Relaxed structures from a DFT study of MoO2(NH3)Br adsorbed on Mo/N-terminated β-Mo2N(001)

They can include metastable forms and reference structures, such as a clean host or a free molecule. Learned potentials proposed many of the starting structures, and made any amorphous part.

A slab (BrH3Mo73N37O2), relaxed in rev-vdW-DF2 with the first 72 atoms held:
116
Lattice="12.0037 0 0 -3.0009 9.0027 0 0 0 27.5" pbc="T T F"
Mo 1.511 1.5 6
Mo 7.512 1.5 6
Mo -1.49 4.501 6
Mo 4.511 4.501 6
Mo 1.51 7.502 6
Mo 7.512 7.502 6
N 0.01 0 6.094
N 6.012 0 6.094
N 3.011 3.001 6.094
N 9.013 3.001 6.094
N 0.01 6.002 6.094
N 6.012 6.002 6.094
Mo 4.511 1.5 6.189
Mo 10.513 1.5 6.189
Mo 1.511 4.501 6.189
Mo 7.512 4.501 6.189
Mo -1.49 7.502 6.189
Mo 4.511 7.502 6.189
Mo 3.011 0 7.997
Mo 9.013 0 7.997
Mo 0.01 3.001 7.997
Mo 6.012 3.001 7.997
Mo 3.011 6.002 7.997
Mo 9.013 6.002 7.997
N 1.511 1.5 8.091
N 7.512 1.5 8.091
N -1.49 4.501 8.091
N 4.511 4.501 8.091
N 1.51 7.502 8.091
N 7.512 7.502 8.091
Mo 0.01 0 8.185
Mo 6.012 0 8.185
Mo 3.011 3.001 8.185
Mo 9.013 3.001 8.185
Mo 0.01 6.002 8.185
Mo 6.012 6.002 8.185
Mo 4.511 1.5 9.993
Mo 10.513 1.5 9.993
Mo 1.511 4.501 9.993
Mo 7.512 4.501 9.993
Mo -1.49 7.502 9.993
Mo 4.511 7.502 9.993
N 3.011 0 10.088
N 9.013 0 10.088
N 0.01 3.001 10.088
N 6.012 3.001 10.088
N 3.011 6.002 10.088
N 9.013 6.002 10.088
Mo 1.511 1.5 10.182
Mo 7.512 1.5 10.182
Mo -1.49 4.501 10.182
Mo 4.511 4.501 10.182
Mo 1.51 7.502 10.182
Mo 7.512 7.502 10.182
Mo 0.01 0 11.99
Mo 6.012 0 11.99
Mo 3.011 3.001 11.99
Mo 9.013 3.001 11.99
Mo 0.01 6.002 11.99
Mo 6.012 6.002 11.99
N 4.511 1.5 12.084
N 10.513 1.5 12.084
N 1.511 4.501 12.084
N 7.512 4.501 12.084
N -1.49 7.502 12.084
N 4.511 7.502 12.084
Mo 3.011 0 12.178
Mo 9.013 0 12.178
Mo 0.01 3.001 12.178
Mo 6.012 3.001 12.178
Mo 3.011 6.002 12.178
Mo 9.013 6.002 12.178
N -0.002 0.009 14.05
N 8.996 3.017 14.045
N 0.013 5.998 14.034
Mo 1.513 1.473 14.137
N 3.024 2.992 14.054
Mo -1.472 4.512 14.128
N 6.01 6.004 14.051
Mo 1.489 7.494 14.139
Mo 7.513 7.526 14.124
N 3.015 9.001 14.054
Mo 7.501 1.508 14.158
Mo 4.518 4.499 14.162
Mo -1.465 7.513 14.239
Mo 4.54 1.521 14.253
Mo 10.509 1.525 14.251
Mo 1.507 4.483 14.26
Mo 7.472 4.474 14.25
Mo 4.516 7.508 14.265
Mo 8.998 0.001 15.972
Mo 0.008 2.995 15.963
Mo 3.018 3.029 16.046
Mo 6.006 3.004 15.977
Mo 9.004 2.97 16.035
Mo 3.018 6.005 15.97
Mo 5.975 5.993 16.047
Mo -0.055 8.932 16.05
Mo 6.028 0.019 16.052
Mo 9.029 6.042 16.07
Mo -2.905 8.988 16.117
N -1.473 4.441 16.242
Mo -0.022 6.087 16.175
N 7.451 7.535 16.226
N 1.55 1.542 16.253
N 7.498 1.519 16.348
N 1.57 7.514 16.259
N 4.513 4.498 16.354
O 9.062 6.077 18.067
Mo -1.556 7.289 18.081
O -0.032 6.218 18.176
Br -0.023 0.352 18.768
N -1.453 6.918 20.353
H -0.641 6.305 20.474
H 9.705 6.397 20.604
H -1.371 7.722 20.979

A slab (BrH3Mo73N37O2), relaxed in rev-vdW-DF2 with the first 72 atoms held:
116
Lattice="12.0037 0 0 -3.0009 9.0027 0 0 0 27.5" pbc="T T F"
Mo 1.511 1.5 6
Mo 7.512 1.5 6
Mo -1.49 4.501 6
Mo 4.511 4.501 6
Mo 1.51 7.502 6
Mo 7.512 7.502 6
N 0.01 0 6.094
N 6.012 0 6.094
N 3.011 3.001 6.094
N 9.013 3.001 6.094
N 0.01 6.002 6.094
N 6.012 6.002 6.094
Mo 4.511 1.5 6.189
Mo 10.513 1.5 6.189
Mo 1.511 4.501 6.189
Mo 7.512 4.501 6.189
Mo -1.49 7.502 6.189
Mo 4.511 7.502 6.189
Mo 3.011 0 7.997
Mo 9.013 0 7.997
Mo 0.01 3.001 7.997
Mo 6.012 3.001 7.997
Mo 3.011 6.002 7.997
Mo 9.013 6.002 7.997
N 1.511 1.5 8.091
N 7.512 1.5 8.091
N -1.49 4.501 8.091
N 4.511 4.501 8.091
N 1.51 7.502 8.091
N 7.512 7.502 8.091
Mo 0.01 0 8.185
Mo 6.012 0 8.185
Mo 3.011 3.001 8.185
Mo 9.013 3.001 8.185
Mo 0.01 6.002 8.185
Mo 6.012 6.002 8.185
Mo 4.511 1.5 9.993
Mo 10.513 1.5 9.993
Mo 1.511 4.501 9.993
Mo 7.512 4.501 9.993
Mo -1.49 7.502 9.993
Mo 4.511 7.502 9.993
N 3.011 0 10.088
N 9.013 0 10.088
N 0.01 3.001 10.088
N 6.012 3.001 10.088
N 3.011 6.002 10.088
N 9.013 6.002 10.088
Mo 1.511 1.5 10.182
Mo 7.512 1.5 10.182
Mo -1.49 4.501 10.182
Mo 4.511 4.501 10.182
Mo 1.51 7.502 10.182
Mo 7.512 7.502 10.182
Mo 0.01 0 11.99
Mo 6.012 0 11.99
Mo 3.011 3.001 11.99
Mo 9.013 3.001 11.99
Mo 0.01 6.002 11.99
Mo 6.012 6.002 11.99
N 4.511 1.5 12.084
N 10.513 1.5 12.084
N 1.511 4.501 12.084
N 7.512 4.501 12.084
N -1.49 7.502 12.084
N 4.511 7.502 12.084
Mo 3.011 0 12.178
Mo 9.013 0 12.178
Mo 0.01 3.001 12.178
Mo 6.012 3.001 12.178
Mo 3.011 6.002 12.178
Mo 9.013 6.002 12.178
N 8.998 3.017 14.045
N 0.015 5.999 14.04
N 6.009 6.003 14.049
N -0.002 0.01 14.051
N 6.018 -0.001 14.056
N 3.023 2.99 14.056
Mo -1.476 4.517 14.131
Mo 1.496 7.489 14.145
Mo 7.516 7.518 14.109
Mo 1.503 1.475 14.152
Mo 4.546 1.526 14.249
Mo 7.504 1.507 14.159
Mo 4.521 4.499 14.161
Mo -1.471 7.507 14.23
Mo 10.513 1.528 14.252
Mo 1.507 4.481 14.255
Mo 7.481 4.481 14.252
Mo 4.515 7.508 14.265
Mo 0.009 3.004 15.969
Mo 3.024 3.023 16.048
Mo 6.003 2.998 15.979
Mo 9.001 2.976 16.035
Mo 3.018 6.002 15.971
Mo 5.976 5.987 16.044
Mo -0.057 8.924 16.03
Mo 6.001 9.002 15.969
Mo 6.034 0.021 16.054
Mo 9.032 6.056 16.085
Mo -2.898 8.996 16.124
N -1.477 4.445 16.242
Mo -0.03 6.082 16.18
N 7.456 7.532 16.205
N 1.552 1.548 16.273
N 7.503 1.519 16.349
N 1.572 7.511 16.265
N 4.516 4.496 16.353
O 9.12 6.136 18.069
Mo -1.502 7.346 18.106
O -0.074 6.165 18.178
Br 11.787 0.308 18.736
H 0.858 8.439 19.138
H 2.761 0.68 19.22
N -0.113 8.677 19.372
H -0.252 8.489 20.372

A slab (BrH3Mo73N37O2), relaxed in rev-vdW-DF2 with the first 72 atoms held:
116
Lattice="12.0037 0 0 -3.0009 9.0027 0 0 0 27.5" pbc="T T F"
Mo 1.511 1.5 6
Mo 7.512 1.5 6
Mo -1.49 4.501 6
Mo 4.511 4.501 6
Mo 1.51 7.502 6
Mo 7.512 7.502 6
N 0.01 0 6.094
N 6.012 0 6.094
N 3.011 3.001 6.094
N 9.013 3.001 6.094
N 0.01 6.002 6.094
N 6.012 6.002 6.094
Mo 4.511 1.5 6.189
Mo 10.513 1.5 6.189
Mo 1.511 4.501 6.189
Mo 7.512 4.501 6.189
Mo -1.49 7.502 6.189
Mo 4.511 7.502 6.189
Mo 3.011 0 7.997
Mo 9.013 0 7.997
Mo 0.01 3.001 7.997
Mo 6.012 3.001 7.997
Mo 3.011 6.002 7.997
Mo 9.013 6.002 7.997
N 1.511 1.5 8.091
N 7.512 1.5 8.091
N -1.49 4.501 8.091
N 4.511 4.501 8.091
N 1.51 7.502 8.091
N 7.512 7.502 8.091
Mo 0.01 0 8.185
Mo 6.012 0 8.185
Mo 3.011 3.001 8.185
Mo 9.013 3.001 8.185
Mo 0.01 6.002 8.185
Mo 6.012 6.002 8.185
Mo 4.511 1.5 9.993
Mo 10.513 1.5 9.993
Mo 1.511 4.501 9.993
Mo 7.512 4.501 9.993
Mo -1.49 7.502 9.993
Mo 4.511 7.502 9.993
N 3.011 0 10.088
N 9.013 0 10.088
N 0.01 3.001 10.088
N 6.012 3.001 10.088
N 3.011 6.002 10.088
N 9.013 6.002 10.088
Mo 1.511 1.5 10.182
Mo 7.512 1.5 10.182
Mo -1.49 4.501 10.182
Mo 4.511 4.501 10.182
Mo 1.51 7.502 10.182
Mo 7.512 7.502 10.182
Mo 0.01 0 11.99
Mo 6.012 0 11.99
Mo 3.011 3.001 11.99
Mo 9.013 3.001 11.99
Mo 0.01 6.002 11.99
Mo 6.012 6.002 11.99
N 4.511 1.5 12.084
N 10.513 1.5 12.084
N 1.511 4.501 12.084
N 7.512 4.501 12.084
N -1.49 7.502 12.084
N 4.511 7.502 12.084
Mo 3.011 0 12.178
Mo 9.013 0 12.178
Mo 0.01 3.001 12.178
Mo 6.012 3.001 12.178
Mo 3.011 6.002 12.178
Mo 9.013 6.002 12.178
N 3.014 9 14.028
N 0.014 0.001 14.057
Mo 7.497 1.494 14.127
N 3.001 3.014 14.053
N 9.016 2.996 14.05
N -0.005 6.018 14.051
N 6.022 5.988 14.053
Mo 1.505 7.537 14.141
Mo 1.52 1.511 14.158
Mo 4.531 1.481 14.241
Mo -1.501 4.509 14.152
Mo 4.492 4.501 14.15
Mo 7.516 7.498 14.162
Mo 10.518 1.496 14.261
Mo 1.513 4.513 14.251
Mo 7.551 4.529 14.254
Mo -1.521 7.479 14.255
Mo 4.508 7.486 14.263
Mo 9.021 0.004 15.972
Mo 0.007 3.013 15.987
Mo 9.066 3.014 16.046
Mo 0.015 5.947 16.044
Mo 3 5.997 15.977
Mo 6.013 6.033 16.042
Mo 9.005 6.002 15.974
Mo 3.016 0.03 16.097
Mo 3.104 2.903 16.068
Mo 5.98 2.982 16.107
Mo 8.98 9 16.051
Mo 5.94 0.023 16.163
N 7.583 1.488 16.233
N 1.449 1.536 16.272
N 4.485 4.562 16.287
N 1.489 7.454 16.25
N -1.503 4.519 16.353
N 7.519 7.492 16.358
O 5.875 0.125 18.13
Mo 4.679 1.541 18.1
O 5.885 2.921 18.118
Br -0.273 8.838 18.73
H 3.535 3.963 19.007
H 2.28 2.881 19.058
N 3.285 2.994 19.235
H 3.435 2.863 20.244

A slab (BrH3Mo73N37O2), relaxed in rev-vdW-DF2 with the first 72 atoms held:
116
Lattice="12.0037 0 0 -3.0009 9.0027 0 0 0 27.5" pbc="T T F"
Mo 1.511 1.5 6
Mo 7.512 1.5 6
Mo -1.49 4.501 6
Mo 4.511 4.501 6
Mo 1.51 7.502 6
Mo 7.512 7.502 6
N 0.01 0 6.094
N 6.012 0 6.094
N 3.011 3.001 6.094
N 9.013 3.001 6.094
N 0.01 6.002 6.094
N 6.012 6.002 6.094
Mo 4.511 1.5 6.189
Mo 10.513 1.5 6.189
Mo 1.511 4.501 6.189
Mo 7.512 4.501 6.189
Mo -1.49 7.502 6.189
Mo 4.511 7.502 6.189
Mo 3.011 0 7.997
Mo 9.013 0 7.997
Mo 0.01 3.001 7.997
Mo 6.012 3.001 7.997
Mo 3.011 6.002 7.997
Mo 9.013 6.002 7.997
N 1.511 1.5 8.091
N 7.512 1.5 8.091
N -1.49 4.501 8.091
N 4.511 4.501 8.091
N 1.51 7.502 8.091
N 7.512 7.502 8.091
Mo 0.01 0 8.185
Mo 6.012 0 8.185
Mo 3.011 3.001 8.185
Mo 9.013 3.001 8.185
Mo 0.01 6.002 8.185
Mo 6.012 6.002 8.185
Mo 4.511 1.5 9.993
Mo 10.513 1.5 9.993
Mo 1.511 4.501 9.993
Mo 7.512 4.501 9.993
Mo -1.49 7.502 9.993
Mo 4.511 7.502 9.993
N 3.011 0 10.088
N 9.013 0 10.088
N 0.01 3.001 10.088
N 6.012 3.001 10.088
N 3.011 6.002 10.088
N 9.013 6.002 10.088
Mo 1.511 1.5 10.182
Mo 7.512 1.5 10.182
Mo -1.49 4.501 10.182
Mo 4.511 4.501 10.182
Mo 1.51 7.502 10.182
Mo 7.512 7.502 10.182
Mo 0.01 0 11.99
Mo 6.012 0 11.99
Mo 3.011 3.001 11.99
Mo 9.013 3.001 11.99
Mo 0.01 6.002 11.99
Mo 6.012 6.002 11.99
N 4.511 1.5 12.084
N 10.513 1.5 12.084
N 1.511 4.501 12.084
N 7.512 4.501 12.084
N -1.49 7.502 12.084
N 4.511 7.502 12.084
Mo 3.011 0 12.178
Mo 9.013 0 12.178
Mo 0.01 3.001 12.178
Mo 6.012 3.001 12.178
Mo 3.011 6.002 12.178
Mo 9.013 6.002 12.178
N 8.997 3.017 14.046
N 0.014 5.998 14.028
N -0.002 0.009 14.053
N 3.021 2.985 14.054
Mo -1.488 4.524 14.12
N 6.011 6.005 14.057
Mo 1.484 7.5 14.149
Mo 7.506 7.527 14.149
N 3.01 9 14.055
Mo 1.503 1.485 14.158
Mo 7.498 1.514 14.152
Mo 10.52 1.513 14.25
Mo 4.511 4.502 14.162
Mo -1.469 7.483 14.242
Mo 4.545 1.524 14.257
Mo 1.512 4.484 14.264
Mo 7.476 4.474 14.251
Mo 4.516 7.505 14.262
Mo 6.061 0.01 16.049
Mo 9.005 0.015 15.988
Mo 9.018 2.939 16.041
Mo -0.006 2.989 15.975
Mo 3.015 3.029 16.044
Mo 6.012 3.012 15.974
Mo 3.022 6.006 15.975
Mo 5.982 5.996 16.05
Mo 9.02 6.041 16.104
Mo -2.888 8.917 16.068
Mo -0.012 8.988 16.099
N 10.506 4.446 16.232
Mo -0.027 6.062 16.162
N 1.494 1.549 16.28
N 1.575 7.502 16.252
N 7.439 7.545 16.28
N 7.494 1.52 16.354
N 4.516 4.494 16.358
O -0.129 6.128 18.129
O 9.074 6.134 18.116
Mo -1.539 7.33 18.099
Br 3.184 0.262 18.734
H 8.046 8.52 18.973
H 0.17 0.727 19.113
N 9.017 8.724 19.241
H 9.11 8.525 20.245
